Relaxed crystal structures

CsCo(SO4)2 (P-1), relaxed in r2SCAN+U:
{"group": "P-1", "cell": {"a": 4.829, "b": 4.846, "c": 8.874, "alpha": 88.99, "beta": 88.99, "gamma": 60.88}, "sites": [["Cs", "1a", 0, 0, 0], ["Co", "1b", 0, 0, 0.5], ["S", "2i", 0.3297, 0.3411, 0.3118], ["O", "2i", 0.063, 0.6454, 0.3637], ["O", "2i", 0.2818, 0.0748, 0.3713], ["O", "2i", 0.3331, 0.3325, 0.1479], ["O", "2i", 0.366, 0.7008, 0.6323]]}

Cs3CoO4 (I-42m), relaxed in r2SCAN+U:
{"group": "I-42m", "cell": {"a": 6.963, "c": 7.721}, "sites": [["Co", "2a", 0, 0, 0], ["Cs", "2b", 0, 0, 0.5], ["Cs", "4d", 0, 0.5, 0.25], ["O", "8i", 0.1569, 0.1569, 0.1025]]}

Cs2CoO3 (C2/m), relaxed in r2SCAN+U:
{"group": "C2/m", "cell": {"a": 11.078, "b": 6.557, "c": 8.197, "beta": 75.52}, "sites": [["Cs", "4i", 0.3831, 0, 0.8725], ["Cs", "4i", 0.1867, 0, 0.3903], ["Co", "4i", 0.0619, 0, 0.8459], ["O", "8j", 0.1058, 0.222, 0.7303], ["O", "4i", 0.1092, 0, 0.0506]]}

Cs3Co2O5 (C2/m), relaxed in r2SCAN+U:
{"group": "C2/m", "cell": {"a": 11.644, "b": 6.405, "c": 5.645, "beta": 105.22}, "sites": [["Cs", "2d", 0, 0.5, 0.5], ["Cs", "4i", 0.2693, 0, 0.833], ["Co", "4i", 0.0604, 0, 0.2282], ["O", "4i", 0.2146, 0, 0.3102], ["O", "2c", 0, 0, 0.5], ["O", "4g", 0, 0.2163, 0]]}

CsCoO2 (Fmmm), relaxed in r2SCAN+U:
{"group": "Fmmm", "cell": {"a": 6.166, "b": 9.137, "c": 12.344}, "sites": [["Cs", "8i", 0, 0, 0.1522], ["Co", "8h", 0, 0.3515, 0], ["O", "8e", 0.25, 0.25, 0], ["O", "8i", 0, 0, 0.3915]]}

Cs3Co2O5 (C2/m), relaxed in r2SCAN:
{"group": "C2/m", "cell": {"a": 11.645, "b": 6.388, "c": 5.635, "beta": 105.24}, "sites": [["Cs", "2a", 0, 0, 0], ["Cs", "4i", 0.2302, 0, 0.6666], ["Co", "4i", 0.4402, 0, 0.271], ["O", "2b", 0, 0.5, 0], ["O", "4h", 0, 0.2836, 0.5], ["O", "4i", 0.2862, 0, 0.1907]]}
